Relaxed structures from a DFT study of C on O's site in In2O3 (Ia-3)

They can include metastable forms, forms that only their symmetry keeps from distorting, and reference structures, such as a clean host or a free molecule. Many lattices were held, and may come from another functional. Learned potentials proposed many of the starting structures, and made any amorphous part.

A supercell with the defect (1 C, 64 In and 95 O atoms, charge +4), relaxed in r2SCAN:
160
Lattice="0 -10.157 -10.157 0 -10.157 10.157 -10.157 0 10.157" pbc="T T T"
In -2.279 -10.026 -7.639
O -1.394 -8.798 -6.071
In -2.751 -12.503 -4.888
In -0.142 -10.089 -4.874
O -1.436 -13.915 -4.104
O -3.631 -8.821 -4.137
O -0.97 -6.519 -3.757
O -4.193 -11.545 -3.702
O -1.432 -11.212 -3.733
In -2.207 -15.26 -2.524
In -2.907 -10.134 -2.541
In -2.211 -5.075 -2.545
In -5.077 -12.731 -2.19
In 0 -7.617 -2.217
O -1.315 -9.219 -1.488
O -3.73 -14.267 -1.418
O -6.427 -11.149 -1.439
O -4.088 -8.711 -1.362
O -0.98 -13.806 -1.348
O -0.959 -3.629 -1.312
O -1.419 -16.569 -0.963
O -3.646 -11.505 -0.993
O -1.432 -6.432 -1.007
In -7.552 -12.446 -0.092
In -5.039 -10.154 -0.075
In -2.532 -13.031 0.01
In -2.524 -7.968 -0.014
In -2.564 -2.899 0.002
O -6.445 -8.812 0.902
O -3.65 -6.426 0.938
O -3.656 -16.563 0.988
O -1.423 -11.493 0.977
O -1.338 -1.368 1.21
O -0.989 -18.885 1.325
O -4.132 -13.79 1.332
O -6.107 -11.644 1.281
O -0.97 -8.728 1.313
O -4.101 -3.673 1.348
O -1.346 -14.265 1.431
O -3.759 -9.211 1.421
O -6.427 -6.059 1.423
O -1.391 -4.211 1.351
In -0.082 -2.805 2.148
In 0 -12.697 2.214
In -5.045 -7.578 2.164
O -8.96 -11.142 2.274
In -2.913 -15.197 2.54
In -2.197 -10.162 2.541
In -6.866 -10.118 2.495
In -2.906 -5.135 2.533
In -0.127 -17.601 2.81
In -5.072 -12.724 2.899
In -0.002 -7.626 2.867
In -5.081 -2.563 2.864
C -9.409 -10.368 3.199
O -8.778 -9.227 3.252
O -3.762 -11.121 3.649
O -1.339 -6.049 3.644
O -4.135 -16.637 3.737
O -1.385 -16.148 3.682
O -6.486 -14.223 3.662
O -4.109 -6.525 3.739
O -6.424 -4.117 3.657
O -3.514 -1.044 3.714
O -9.318 -13.751 3.785
O -0.968 -11.587 3.761
O -6.052 -8.658 3.774
O -3.677 -13.889 4.127
O -6.479 -11.46 4.12
O -1.42 -8.823 4.101
O -8.767 -6.513 4.08
O -3.68 -3.778 4.091
In -5.078 -20.284 5.077
In -2.576 -17.389 5.085
In -5.107 -15.219 5.089
In -7.637 -13.004 5.087
In -2.526 -12.363 5.088
In -5.044 -10.163 5.132
In -7.563 -7.891 5.128
In -2.534 -7.291 5.076
In -10.146 -5.069 5.108
In -5.091 -5.103 5.07
In -0.008 -5.122 5.097
In -7.601 -2.869 5.096
O -6.519 -16.56 6.043
O -8.782 -11.466 6.042
O -1.423 -13.9 6.072
O -3.647 -8.82 6.063
O -6.491 -6.396 6.068
O -9.16 -8.702 6.332
O -6.07 -13.78 6.413
O -4.087 -11.597 6.444
O -0.981 -6.514 6.422
O -6.029 -3.658 6.409
O -6.407 -19.325 6.518
O -3.757 -16.194 6.508
O -8.822 -14.263 6.48
O -1.315 -11.13 6.538
O -6.42 -9.177 6.503
O -3.738 -6.052 6.496
O -8.81 -4.1 6.527
In -5.087 -17.752 7.271
In -10.138 -12.736 7.29
In -5.057 -7.611 7.292
In -7.281 -15.226 7.614
In -7.931 -10.172 7.628
In -2.887 -10.171 7.617
In -7.267 -5.091 7.608
In -10.152 -17.75 7.958
In -5.074 -12.707 7.968
O -8.821 -16.202 8.724
O -3.74 -14.259 8.731
O -6.395 -11.138 8.732
O -1.379 -9.155 8.716
O -8.809 -6.064 8.707
O -6.06 -16.662 8.815
O -9.177 -11.588 8.802
O -4.123 -8.747 8.819
O -6.043 -6.519 8.821
O -9.205 -1.422 9.013
O -8.734 -8.82 9.136
O -8.761 -18.996 9.249
O -6.506 -13.897 9.189
O -3.597 -11.476 9.245
O -6.482 -3.794 9.16
In -7.624 -17.414 10.148
In -10.154 -15.201 10.144
In -5.088 -15.239 10.142
In -10.152 -10.169 10.149
In -0.127 -10.118 10.086
In -2.598 -7.909 10.111
In -7.617 -7.29 10.142
In -10.151 -5.127 10.094
In -7.613 -12.359 10.168
In -5.101 -10.152 10.155
In -5.06 -5.101 10.151
O -8.733 -13.889 11.139
O -6.524 -8.814 11.133
O -8.72 -3.686 11.129
O -9.196 -16.634 11.477
O -6.031 -11.575 11.509
O -9.188 -6.476 11.483
O -8.812 -11.128 11.581
O -3.78 -9.15 11.574
O -6.425 -6.032 11.57
In -5.119 -7.588 12.361
In -7.953 -15.226 12.693
In -7.282 -10.158 12.7
In -7.95 -5.103 12.701
O -8.811 -9.187 13.832
O -9.175 -13.83 13.918
O -6.038 -8.741 13.897
O -8.73 -6.405 14.25
O -6.433 -11.503 14.269
In -7.619 -7.953 15.24
In -10.154 -10.155 15.255
O -8.711 -11.498 16.292
O -9.179 -8.728 16.603
In -10.153 -12.694 17.46
In -7.947 -10.12 17.798
